Relaxed crystal structures

CeRu2CP (Cmcm), relaxed in r2SCAN:
{"group": "Cmcm", "cell": {"a": 3.876, "b": 11.026, "c": 7.073}, "sites": [["Ce", "4c", 0, 0.4509, 0.25], ["Ru", "8f", 0, 0.1662, 0.0534], ["C", "4a", 0, 0, 0], ["P", "4c", 0, 0.7281, 0.25]]}

LaRu2SiC (Cmcm), no spin, relaxed in r2SCAN:
{"group": "Cmcm", "cell": {"a": 4.011, "b": 11.13, "c": 7.195}, "sites": [["La", "4c", 0, 0.4472, 0.25], ["Ru", "8f", 0, 0.1644, 0.0589], ["Si", "4c", 0, 0.7271, 0.25], ["C", "4a", 0, 0, 0]]}

ThRu2SiC (Cmcm), no spin, relaxed in r2SCAN:
{"group": "Cmcm", "cell": {"a": 3.947, "b": 11.184, "c": 7.159}, "sites": [["Th", "4c", 0, 0.4445, 0.25], ["Ru", "8f", 0, 0.1641, 0.056], ["Si", "4c", 0, 0.7258, 0.25], ["C", "4a", 0, 0, 0]]}

V3CS (Cmcm), no spin, relaxed in r2SCAN:
{"group": "Cmcm", "cell": {"a": 3.077, "b": 9.933, "c": 7.334}, "sites": [["V", "4c", 0, 0.0692, 0.25], ["V", "8f", 0, 0.3691, 0.0589], ["C", "4a", 0, 0, 0], ["S", "4c", 0, 0.7429, 0.25]]}
